Relaxed structures from a DFT study of Sb on Ga's site at the intrinsic stacking fault on (111) in GaAs (F-43m)

They can include metastable forms, forms that only their symmetry keeps from distorting, and reference structures, such as a clean host or a free molecule. Many lattices were held, and may come from another functional. Learned potentials proposed many of the starting structures, and made any amorphous part.

A periodic cell with the fault and a point defect at one site (96 As, 95 Ga and 1 Sb atoms), relaxed in r2SCAN:
192
Lattice="12.0318 -6.9465 0 0 13.8931 0 0 0 26.2312" pbc="T T T"
As 10.024 -3.477 2.436
As 4.006 -0.002 2.436
As 8.016 -0.003 2.432
As 12.027 -0.001 2.434
As 2.001 3.47 2.436
As 6.011 3.47 2.438
As 10.023 3.472 2.432
As 4.006 6.943 2.432
As 8.019 6.944 2.432
As 12.028 6.944 2.435
As 2.001 10.419 2.435
As 6.013 10.415 2.434
Ga 10.021 -1.16 3.248
Ga 8.019 2.313 3.248
Ga 6.013 5.788 3.248
Ga 4.007 9.258 3.247
Ga 12.029 -4.635 3.255
Ga 6.012 -1.162 3.251
Ga 4.006 2.313 3.257
Ga 12.028 2.315 3.251
Ga 2 5.787 3.251
Ga 10.024 5.787 3.253
Ga 8.02 9.259 3.251
Ga 2.001 12.734 3.255
As 8.027 -4.635 5.705
As 12.03 -4.634 5.708
As 6.014 -1.161 5.706
As 10.02 -1.156 5.7
As 4.009 2.314 5.712
As 8.025 2.316 5.701
As 2.002 5.787 5.706
As 6.019 5.79 5.701
As 10.027 5.788 5.707
As 0 9.268 5.705
As 4.009 9.254 5.7
As 2.002 12.735 5.708
Ga 8.02 -2.321 6.52
Ga 12.023 -2.315 6.514
Ga 2.002 1.155 6.533
Ga 6.023 1.158 6.515
Ga 10.031 1.159 6.517
Ga 4.015 4.635 6.515
Ga 8.023 4.631 6.522
Ga 12.03 4.635 6.537
Ga 2.001 8.104 6.52
Ga 6.02 8.106 6.517
Ga 10.03 8.1 6.537
Ga 4.007 11.568 6.514
As 8.024 -2.324 8.974
As 12.017 -2.315 8.967
As 1.958 1.129 8.986
As 6.031 1.161 8.969
As 10.031 1.159 8.969
As 4.022 4.64 8.969
As 8.025 4.632 8.973
As 12.027 4.642 8.989
As 2 8.109 8.974
As 6.02 8.107 8.969
As 10.034 8.093 8.989
As 4.004 11.563 8.967
Ga 4.002 0.006 9.715
Ga 2.007 3.461 9.715
Ga 6.016 -3.473 9.798
Ga 10.023 -3.487 9.81
Ga 8.038 -0.01 9.786
Ga 6.024 3.477 9.798
Ga 10.029 3.472 9.802
Ga 0.001 6.945 9.798
Ga 8.022 6.948 9.802
Ga 4.011 6.965 9.786
Ga 1.992 10.422 9.811
Ga 11.992 6.923 9.937
As 4.176 -0.138 12.18
As 8.134 -0.025 12.25
As 1.968 3.684 12.18
As 4.045 7.055 12.25
As 6.03 -3.462 12.27
As 10.011 -3.523 12.278
As 6.004 3.466 12.267
As 10.03 3.488 12.266
As 8.036 6.941 12.266
As 0.018 6.952 12.271
As 1.955 10.43 12.278
As 0.206 0.118 12.359
Ga 11.996 4.752 13.047
Ga 10.114 8.012 13.047
Ga 8.038 -2.327 13.102
Ga 11.945 -2.294 13.127
Ga 6.144 1.107 13.056
Ga 10.075 1.188 13.102
Ga 8.016 4.628 13.08
Ga 4.032 4.766 13.056
Ga 2.004 8.124 13.102
Ga 6.067 8.13 13.101
Ga 3.986 11.491 13.127
Sb 3.085 1.78 13.583
As 6.005 1.135 15.543
As 3.985 4.633 15.544
As 11.999 4.595 15.535
As 9.979 8.094 15.535
As 8.009 -2.329 15.568
As 12.012 -2.328 15.587
As 10.011 1.143 15.568
As 8.004 4.621 15.553
As 1.988 8.101 15.569
As 5.995 8.098 15.568
As 3.99 11.567 15.587
As 1.917 1.107 15.799
Ga 10.007 -3.497 16.392
Ga 8.006 -0.017 16.391
Ga 12.017 -0.003 16.393
Ga 5.997 3.462 16.357
Ga 10.004 3.456 16.383
Ga 3.989 6.941 16.391
Ga 7.995 6.935 16.383
Ga 11.881 6.86 16.418
Ga 1.975 10.415 16.392
Ga 6.005 10.409 16.393
Ga 4.022 -0.025 16.46
Ga 1.989 3.496 16.46
As 10.01 -3.483 18.846
As 8.015 -0.008 18.847
As 12.021 -0.004 18.849
As 6.001 3.465 18.822
As 10.009 3.468 18.841
As 4 6.946 18.847
As 8.007 6.935 18.841
As 1.988 10.412 18.847
As 6.007 10.413 18.849
As 4.017 -0.017 18.897
As 1.993 3.488 18.897
As 12.007 6.933 18.868
Ga 12.011 -4.637 19.672
Ga 6.026 -1.174 19.689
Ga 10.019 -1.166 19.665
Ga 4.009 2.315 19.675
Ga 8.005 2.31 19.657
Ga 12.012 2.312 19.665
Ga 1.996 5.807 19.689
Ga 6.003 5.778 19.657
Ga 10.002 5.775 19.682
Ga 8.008 9.248 19.665
Ga 4 9.26 19.665
Ga 1.99 12.721 19.672
As 12.021 -4.636 22.126
As 6.015 -1.166 22.138
As 10.018 -1.164 22.12
As 4.005 2.313 22.128
As 8.01 2.311 22.115
As 12.02 2.312 22.121
As 1.997 5.793 22.138
As 6.006 5.782 22.115
As 10.011 5.78 22.132
As 4.001 9.26 22.12
As 8.012 9.255 22.121
As 1.994 12.73 22.126
Ga 8.019 -2.325 22.946
Ga 12.023 -2.319 22.942
Ga 1.997 1.154 22.94
Ga 6.01 1.154 22.943
Ga 10.016 1.153 22.936
Ga 4.004 4.629 22.944
Ga 8.006 4.623 22.943
Ga 12.021 4.626 22.942
Ga 1.995 8.108 22.946
Ga 6.006 8.098 22.936
Ga 10.016 8.098 22.942
Ga 4.003 11.573 22.942
As 8.018 -2.322 25.398
As 12.026 -2.318 25.396
As 1.999 1.155 25.394
As 6.01 1.155 25.397
As 10.019 1.154 25.391
As 4.005 4.628 25.397
As 8.012 4.626 25.396
As 12.025 4.628 25.396
As 1.998 8.106 25.398
As 6.009 8.1 25.391
As 10.02 8.1 25.395
As 4.005 11.575 25.396
Ga 10.023 -3.478 26.215
Ga 4.005 -0.003 26.213
Ga 8.016 -0.004 26.21
Ga 12.025 -0.001 26.212
Ga 2 3.47 26.213
Ga 6.009 3.47 26.216
Ga 10.02 3.47 26.21
Ga 4.004 6.944 26.21
Ga 8.014 6.943 26.21
Ga 12.026 6.944 26.212
Ga 1.999 10.42 26.215
Ga 6.011 10.416 26.211

A periodic cell with the fault and a point defect at one site (96 As, 95 Ga and 1 Sb atoms), relaxed in r2SCAN:
192
Lattice="12.0318 -6.9465 0 0 13.8931 0 0 0 26.2312" pbc="T T T"
As 12.03 -6.945 2.436
As 6.012 -3.471 2.431
As 10.027 -3.474 2.44
As 4.008 0.001 2.435
As 8.017 0.002 2.431
As 12.029 0 2.432
As 2.003 3.474 2.436
As 6.01 3.473 2.44
As 10.026 3.476 2.43
As 4.008 6.945 2.43
As 8.02 6.95 2.431
As 2.003 10.425 2.44
Ga 8.016 -4.627 3.246
Ga 10.021 -1.155 3.246
Ga 8.022 2.319 3.245
Ga 12.03 2.314 3.246
Ga 6.017 5.791 3.245
Ga 10.024 5.791 3.25
Ga 4.008 9.259 3.244
Ga 2.003 -1.151 3.258
Ga 6.014 -1.157 3.25
Ga 0.003 2.314 3.258
Ga 4.004 2.315 3.258
Ga 2.003 5.79 3.251
As 8.014 -4.625 5.698
As 6.013 -1.156 5.704
As 10.018 -1.153 5.698
As 2.005 -1.15 5.714
As 0.005 2.314 5.714
As 4.005 2.313 5.714
As 8.028 2.322 5.696
As 2.004 5.788 5.705
As 6.022 5.794 5.697
As 10.027 5.791 5.704
As 0 9.256 5.698
As 4.009 9.254 5.696
Ga 10.019 -5.78 6.509
Ga 8.018 -2.312 6.523
Ga 12.021 -2.311 6.509
Ga 6.025 1.167 6.507
Ga 10.026 1.159 6.521
Ga 4.02 4.635 6.509
Ga 8.023 4.634 6.522
Ga 2.005 8.103 6.523
Ga 6.015 8.106 6.52
Ga 0.002 11.569 6.509
Ga 4.008 11.567 6.507
Ga 2.006 1.159 6.564
As 10.008 -5.778 8.959
As 8.017 -2.312 8.979
As 12.012 -2.303 8.958
As 2.009 1.158 9.033
As 6.037 1.17 8.956
As 10.027 1.159 8.974
As 4.028 4.643 8.958
As 8.024 4.634 8.978
As 2.006 8.101 8.979
As 6.016 8.104 8.973
As -0.001 11.558 8.958
As 4.011 11.554 8.955
Ga 4.063 -0.03 9.75
Ga 10.022 -3.47 9.799
Ga 8.026 0.003 9.802
Ga 12.03 0.004 9.802
Ga 2.004 3.527 9.753
Ga 6.019 3.476 9.799
Ga 10.025 3.47 9.802
Ga 8.018 6.949 9.801
Ga 11.989 6.923 9.753
Ga 4.014 6.95 9.802
Ga 2.004 10.417 9.799
Ga 6.017 10.416 9.801
As 4.281 -0.159 12.173
As 1.998 3.767 12.181
As 11.785 6.809 12.184
As 10.027 -3.474 12.271
As 8.066 -0.008 12.269
As 12.021 0.041 12.268
As 9.999 3.448 12.268
As 6.011 3.471 12.27
As 7.984 6.936 12.268
As 4.022 6.985 12.269
As 2.004 10.424 12.27
As 6.045 10.387 12.268
Sb 2.018 1.156 13.047
Ga 8.02 -2.315 13.097
Ga 11.987 -2.249 13.109
Ga 6.095 1.159 13.107
Ga 10.03 1.161 13.107
Ga 8.018 4.63 13.097
Ga 11.996 4.57 13.109
Ga 4.046 4.694 13.107
Ga 2.005 8.106 13.098
Ga 6.018 8.102 13.106
Ga 9.951 8.108 13.11
Ga 4.047 11.505 13.108
As 8.017 -2.313 15.567
As 12.025 -2.307 15.573
As 6.02 1.159 15.571
As 10.024 1.16 15.576
As 4.012 4.638 15.572
As 8.019 4.633 15.568
As 12.025 4.626 15.573
As 2.002 8.104 15.568
As 6.013 8.105 15.576
As 10.015 8.106 15.574
As 4.013 11.573 15.572
As 1.998 1.16 15.798
Ga 6.019 -3.475 16.398
Ga 10.02 -3.469 16.394
Ga 4.042 -0.018 16.428
Ga 8.024 -0.001 16.399
Ga 12.028 0.007 16.399
Ga 2.003 3.517 16.431
Ga 6.017 3.476 16.393
Ga 10.019 3.472 16.399
Ga 8.013 6.946 16.399
Ga 11.99 6.926 16.433
Ga 4.008 6.953 16.398
Ga 2.004 10.417 16.393
As 10.023 -3.472 18.848
As 6.012 3.475 18.847
As 2.001 10.421 18.847
As 6.016 -3.473 18.852
As 4.024 -0.009 18.874
As 8.02 -0.002 18.853
As 12.029 0.005 18.853
As 2.001 3.496 18.876
As 10.018 3.474 18.853
As 8.014 6.945 18.853
As 12.009 6.936 18.878
As 4.005 6.952 18.852
Ga 12.027 -4.629 19.667
Ga 6.026 -1.164 19.688
Ga 10.026 -1.156 19.668
Ga 4.008 2.318 19.667
Ga 8.016 2.314 19.667
Ga 12.026 2.319 19.667
Ga 2.002 5.807 19.689
Ga 6.008 5.79 19.668
Ga 10.007 5.782 19.691
Ga 4.009 9.266 19.667
Ga 8.019 9.261 19.668
Ga 2.002 12.734 19.667
As 12.027 -4.629 22.122
As 6.018 -1.161 22.138
As 10.023 -1.158 22.123
As 4.006 2.317 22.122
As 8.015 2.316 22.123
As 12.027 2.318 22.122
As 2.001 5.798 22.139
As 6.009 5.789 22.123
As 10.014 5.786 22.139
As 4.006 9.265 22.122
As 8.018 9.262 22.123
As 2.001 12.736 22.122
Ga 10.023 -5.787 22.942
Ga 4.006 -2.314 22.942
Ga 8.023 -2.318 22.947
Ga 12.028 -2.314 22.942
Ga 2.001 1.159 22.939
Ga 6.011 1.159 22.941
Ga 10.022 1.159 22.939
Ga 4.006 4.632 22.942
Ga 8.01 4.628 22.948
Ga 12.028 4.632 22.942
Ga 2.001 8.114 22.948
Ga 6.011 8.106 22.938
As 10.024 -5.787 25.396
As 4.006 -2.313 25.395
As 8.022 -2.316 25.4
As 12.028 -2.315 25.396
As 2.001 1.159 25.394
As 6.011 1.16 25.395
As 10.023 1.159 25.393
As 4.007 4.631 25.396
As 8.013 4.63 25.4
As 12.029 4.633 25.395
As 2.001 8.11 25.4
As 6.012 8.106 25.392
Ga 12.029 -6.945 26.212
Ga 6.012 -3.471 26.209
Ga 10.026 -3.473 26.218
Ga 4.006 0.002 26.212
Ga 8.017 0.002 26.209
Ga 12.028 0.001 26.21
Ga 2.002 3.474 26.212
Ga 6.01 3.473 26.217
Ga 10.023 3.475 26.208
Ga 4.007 6.947 26.208
Ga 8.018 6.949 26.209
Ga 2.002 10.425 26.217

A periodic cell with the fault and a point defect at one site (96 As, 95 Ga and 1 Sb atoms), relaxed in r2SCAN:
192
Lattice="12.0318 -6.9465 0 0 13.8931 0 0 0 26.2312" pbc="T T T"
As 6 -3.464 2.422
As 10.027 -3.475 2.438
As 4.01 0.001 2.437
As 8.022 0 2.44
As 2.006 3.471 2.438
As 6.033 3.483 2.422
As 10.029 3.474 2.438
As 0.001 6.927 2.422
As 4.011 6.946 2.44
As 8.023 6.948 2.438
As 2.004 10.42 2.438
As 0.001 0 2.451
Ga 8.002 -4.62 3.222
Ga 4.031 2.327 3.221
Ga 0.001 9.239 3.222
Ga 2.008 -1.159 3.268
Ga 6.014 -1.154 3.256
Ga 10.025 -1.162 3.256
Ga 0.001 2.317 3.268
Ga 8.026 2.316 3.256
Ga 2.008 5.785 3.256
Ga 6.019 5.793 3.256
Ga 10.026 5.788 3.269
Ga 4.007 9.262 3.256
As 7.97 -4.602 5.667
As 2.005 -1.157 5.731
As 6.012 -1.151 5.715
As 10.023 -1.165 5.715
As 0 2.314 5.731
As 4.062 2.345 5.667
As 8.03 2.316 5.715
As 2.01 5.782 5.715
As 6.021 5.796 5.715
As 10.028 5.79 5.732
As 0 9.203 5.667
As 4.003 9.262 5.715
Ga 9.957 -5.748 6.497
Ga 4.012 -2.316 6.531
Ga 8.013 -2.308 6.533
Ga 10.024 1.147 6.533
Ga 2.076 1.198 6.498
Ga 6.027 1.162 6.532
Ga 0.001 4.632 6.531
Ga 4.02 4.639 6.532
Ga 8.021 4.631 6.531
Ga 2.008 8.093 6.533
Ga 6.005 8.108 6.533
Ga 0.001 11.496 6.497
Sb 0 0 8.655
As 9.782 -5.648 8.98
As 4.019 -2.32 8.992
As 8.002 -2.299 8.991
As 10.021 1.132 8.991
As 6.04 1.166 8.99
As 2.249 1.298 8.981
As 0 4.641 8.992
As 4.03 4.648 8.99
As 8.013 4.626 8.992
As 2.01 8.079 8.99
As 5.991 8.112 8.991
As 0 11.295 8.98
Ga 6.019 -3.475 9.834
Ga 8.021 0 9.826
Ga 6.013 3.472 9.834
Ga 4.01 6.946 9.826
Ga 0 6.95 9.834
Ga 10.012 -3.379 9.881
Ga 4.1 -0.034 9.881
Ga 9.952 3.413 9.881
Ga 2.021 3.568 9.881
Ga 7.932 6.913 9.881
Ga 2.08 10.36 9.881
As 0 0 12.02
As 6.022 -3.477 12.296
As 10.03 -3.482 12.322
As 4.001 0.001 12.322
As 8.021 -0.001 12.291
As 2.001 3.465 12.322
As 6.009 3.469 12.296
As 10.031 3.48 12.322
As 4.01 6.946 12.291
As 8.03 6.947 12.322
As 0 6.953 12.296
As 1.999 10.427 12.322
Ga 10.123 -5.846 13.075
Ga 4.017 -2.321 13.124
Ga 8.024 -2.317 13.123
Ga 1.907 1.101 13.074
Ga 6.013 1.154 13.123
Ga 10.024 1.161 13.123
Ga -0.001 4.639 13.124
Ga 4.006 4.63 13.123
Ga 8.013 4.626 13.124
Ga 2.006 8.107 13.123
Ga 6.017 8.101 13.123
Ga -0.001 11.69 13.075
As 10.035 -5.794 15.557
As 4.013 -2.317 15.588
As 8.021 -2.316 15.587
As 1.998 1.153 15.556
As 6.016 1.158 15.587
As 10.027 1.158 15.587
As 0 4.634 15.588
As 4.011 4.631 15.587
As 8.019 4.629 15.588
As 2.005 8.104 15.587
As 6.016 8.104 15.587
As 0 11.587 15.557
Ga 6.017 -3.473 16.404
Ga 10.029 -3.484 16.392
Ga 0.001 0 16.396
Ga 4.001 0.004 16.392
Ga 8.022 0 16.404
Ga 2.004 3.462 16.392
Ga 6.016 3.473 16.405
Ga 10.036 3.48 16.392
Ga 0 6.947 16.405
Ga 4.011 6.947 16.404
Ga 8.032 6.951 16.392
Ga 1.997 10.427 16.392
As 10.027 -3.476 18.849
As 4.008 0.001 18.848
As 2.005 3.47 18.848
As 10.029 3.475 18.849
As 8.024 6.947 18.849
As 2.004 10.421 18.849
As 6.017 -3.474 18.857
As 0 0 18.85
As 8.021 0 18.856
As 6.015 3.472 18.857
As 0 6.948 18.857
As 4.011 6.946 18.856
Ga 8.024 -4.632 19.67
Ga 2.003 -1.156 19.666
Ga 6.014 -1.157 19.666
Ga 10.027 -1.161 19.667
Ga 0.001 2.312 19.666
Ga 4.009 2.314 19.67
Ga 8.024 2.317 19.667
Ga 2.006 5.786 19.667
Ga 6.019 5.79 19.666
Ga 10.03 5.79 19.666
Ga 0.001 9.265 19.67
Ga 4.009 9.263 19.667
As 8.023 -4.632 22.126
As 2.004 -1.157 22.122
As 6.016 -1.157 22.123
As 10.027 -1.159 22.123
As 0 2.313 22.122
As 4.01 2.315 22.126
As 8.022 2.315 22.123
As 2.006 5.788 22.123
As 6.017 5.789 22.123
As 10.029 5.789 22.122
As 0 9.263 22.126
As 4.01 9.262 22.123
Ga 10.029 -5.79 22.942
Ga 4.009 -2.314 22.934
Ga 8.022 -2.315 22.94
Ga 2.005 1.157 22.942
Ga 6.017 1.158 22.94
Ga 10.027 1.157 22.94
Ga 0.001 4.628 22.935
Ga 4.011 4.631 22.94
Ga 8.024 4.632 22.935
Ga 2.006 8.104 22.94
Ga 6.016 8.104 22.94
Ga 0.001 11.579 22.942
As 10.029 -5.79 25.399
As 4.006 -2.313 25.388
As 8.022 -2.315 25.397
As 2.004 1.157 25.399
As 6.017 1.158 25.396
As 10.027 1.157 25.397
As 0.001 4.625 25.388
As 4.011 4.631 25.396
As 8.027 4.634 25.388
As 2.006 8.104 25.397
As 6.016 8.104 25.396
As 0.001 11.579 25.399
Ga 6.009 -3.469 26.201
Ga 10.028 -3.474 26.212
Ga 0.001 0 26.223
Ga 4.01 -0.001 26.212
Ga 8.022 0 26.213
Ga 2.005 3.473 26.212
Ga 6.024 3.477 26.201
Ga 10.027 3.475 26.212
Ga 0.001 6.938 26.201
Ga 4.012 6.947 26.213
Ga 8.023 6.946 26.212
Ga 2.006 10.421 26.212

A periodic cell with the fault and a point defect at one site (96 As, 95 Ga and 1 Sb atoms), relaxed in r2SCAN:
192
Lattice="12.0318 -6.9465 0 0 13.8931 0 0 0 26.2312" pbc="T T T"
As 6.013 -3.466 2.427
As 10.033 -3.478 2.431
As 0.008 0.005 2.432
As 4.018 0.005 2.431
As 8.025 0.001 2.434
As 2.014 3.477 2.43
As 6.018 3.474 2.435
As 10.03 3.475 2.429
As 0.004 6.94 2.427
As 4.014 6.949 2.434
As 8.024 6.949 2.429
As 2.005 10.427 2.431
Ga 8.017 -4.625 3.236
Ga 10.029 -1.163 3.243
Ga 8.025 2.319 3.248
Ga 6.02 5.79 3.248
Ga 10.033 5.792 3.239
Ga 0.003 9.255 3.236
Ga 4.008 9.267 3.242
Ga 6.019 -1.154 3.255
Ga 2.016 -1.148 3.252
Ga 0.014 2.32 3.252
Ga 4.013 2.317 3.262
Ga 2.01 5.789 3.255
As 8.011 -4.625 5.691
As 6.013 -1.155 5.711
As 10.029 -1.167 5.696
As 2.028 -1.12 5.704
As 0.045 2.315 5.704
As 4.006 2.312 5.714
As 8.024 2.314 5.703
As 2.007 5.784 5.711
As 6.016 5.791 5.703
As 10.022 5.785 5.696
As 0.001 9.25 5.691
As 4.004 9.268 5.695
Ga 10.049 -5.771 6.434
Ga 0.027 11.587 6.434
Ga 8.02 -2.311 6.52
Ga 12.028 -2.321 6.53
Ga 10.023 1.145 6.508
Ga 6.014 1.166 6.527
Ga 4.017 4.625 6.527
Ga 8.014 4.626 6.526
Ga 2.009 8.1 6.52
Ga 6.003 8.107 6.508
Ga 4.005 11.577 6.53
Ga 2.03 1.171 6.651
As 9.863 -5.649 8.884
As 0.04 11.365 8.884
As 4.023 -2.273 8.986
As 8.003 -2.327 8.98
As 9.99 1.056 8.959
As 5.993 1.159 8.978
As 0.043 4.62 8.986
As 4.001 4.61 8.978
As 8.027 4.634 8.979
As 1.986 8.094 8.979
As 5.91 8.123 8.959
As 1.787 1.031 9.064
Ga 10.045 -3.388 9.833
Ga 7.968 -0.026 9.806
Ga 12.029 -0.02 9.809
Ga 3.913 0.083 9.752
Ga 2.029 3.347 9.752
Ga 10.004 3.346 9.765
Ga 6.014 3.472 9.79
Ga 3.962 6.912 9.806
Ga 7.9 6.99 9.765
Ga 2.089 10.393 9.833
Ga 5.997 10.427 9.809
Sb 10.967 6.331 10.281
As 4.057 0.008 12.241
As 2.036 3.509 12.241
As 6.028 -3.461 12.277
As 10.047 -3.463 12.294
As 8.042 0.007 12.272
As 6.033 3.483 12.262
As 10.053 3.472 12.252
As 0.017 6.95 12.277
As 4.027 6.961 12.272
As 8.033 6.969 12.252
As 2.025 10.432 12.294
As 0.09 0.051 12.499
Ga 4.031 -2.293 13.107
Ga 8.033 -2.303 13.105
Ga 2.156 1.245 13.132
Ga 6.042 1.166 13.094
Ga 10.047 1.164 13.104
Ga 0.03 4.636 13.107
Ga 4.032 4.649 13.094
Ga 8.041 4.642 13.072
Ga 2.022 8.107 13.104
Ga 6.032 8.118 13.104
Ga 10.018 -5.765 13.171
Ga 0.017 11.557 13.171
As 10.018 -5.774 15.62
As 4.021 -2.305 15.575
As 8.028 -2.309 15.573
As 2.027 1.17 15.593
As 6.028 1.166 15.565
As 10.035 1.157 15.572
As 0.014 4.634 15.575
As 4.024 4.637 15.565
As 8.035 4.639 15.551
As 2.015 8.106 15.573
As 6.02 8.112 15.572
As 0.009 11.562 15.621
Ga 6.024 -3.467 16.395
Ga 10.034 -3.451 16.409
Ga 0.009 0.005 16.395
Ga 4.031 0.007 16.404
Ga 8.027 0.006 16.392
Ga 2.022 3.487 16.404
Ga 6.031 3.481 16.382
Ga 10.02 3.467 16.404
Ga 4.019 6.948 16.392
Ga 8.013 6.944 16.404
Ga 0.01 6.95 16.395
Ga 2.029 10.415 16.409
As 6.025 -3.469 18.849
As 0.011 0.006 18.849
As 8.029 0.005 18.847
As 6.026 3.479 18.839
As 0.009 6.952 18.849
As 4.019 6.95 18.847
As 10.035 -3.463 18.858
As 4.025 0.004 18.855
As 2.016 3.483 18.855
As 10.029 3.475 18.854
As 8.025 6.948 18.854
As 2.019 10.422 18.858
Ga 8.029 -4.626 19.666
Ga 2.017 -1.152 19.667
Ga 6.029 -1.155 19.67
Ga 10.034 -1.147 19.671
Ga 0.011 2.323 19.667
Ga 4.023 2.323 19.664
Ga 8.025 2.319 19.669
Ga 2.015 5.798 19.67
Ga 6.021 5.79 19.668
Ga 10.035 5.793 19.664
Ga 0.008 9.266 19.666
Ga 4.024 9.263 19.671
As 8.028 -4.628 22.121
As 2.013 -1.153 22.12
As 6.024 -1.154 22.123
As 10.033 -1.152 22.124
As 0.008 2.319 22.12
As 4.02 2.32 22.119
As 8.027 2.319 22.122
As 2.013 5.794 22.123
As 6.021 5.792 22.122
As 10.033 5.793 22.118
As 0.006 9.266 22.121
As 4.019 9.265 22.124
Ga 10.034 -5.785 22.936
Ga 4.018 -2.311 22.937
Ga 8.029 -2.312 22.94
Ga 2.014 1.163 22.937
Ga 6.023 1.162 22.94
Ga 10.033 1.163 22.94
Ga 0.007 4.635 22.937
Ga 4.018 4.635 22.939
Ga 8.027 4.635 22.936
Ga 2.012 8.109 22.94
Ga 6.024 8.107 22.94
Ga 0.007 11.582 22.936
As 10.033 -5.787 25.39
As 4.014 -2.311 25.39
As 8.028 -2.313 25.394
As 2.013 1.162 25.391
As 6.022 1.161 25.393
As 10.032 1.161 25.393
As 0.006 4.632 25.39
As 4.017 4.634 25.392
As 8.026 4.633 25.391
As 2.011 8.108 25.394
As 6.021 8.107 25.393
As 0.005 11.582 25.39
Ga 6.019 -3.468 26.205
Ga 10.033 -3.473 26.209
Ga 0.007 0.004 26.208
Ga 4.018 0.004 26.209
Ga 8.026 0.003 26.211
Ga 2.013 3.477 26.209
Ga 6.021 3.476 26.212
Ga 10.032 3.477 26.207
Ga 0.006 6.947 26.205
Ga 4.016 6.949 26.21
Ga 8.027 6.949 26.207
Ga 2.009 10.425 26.209
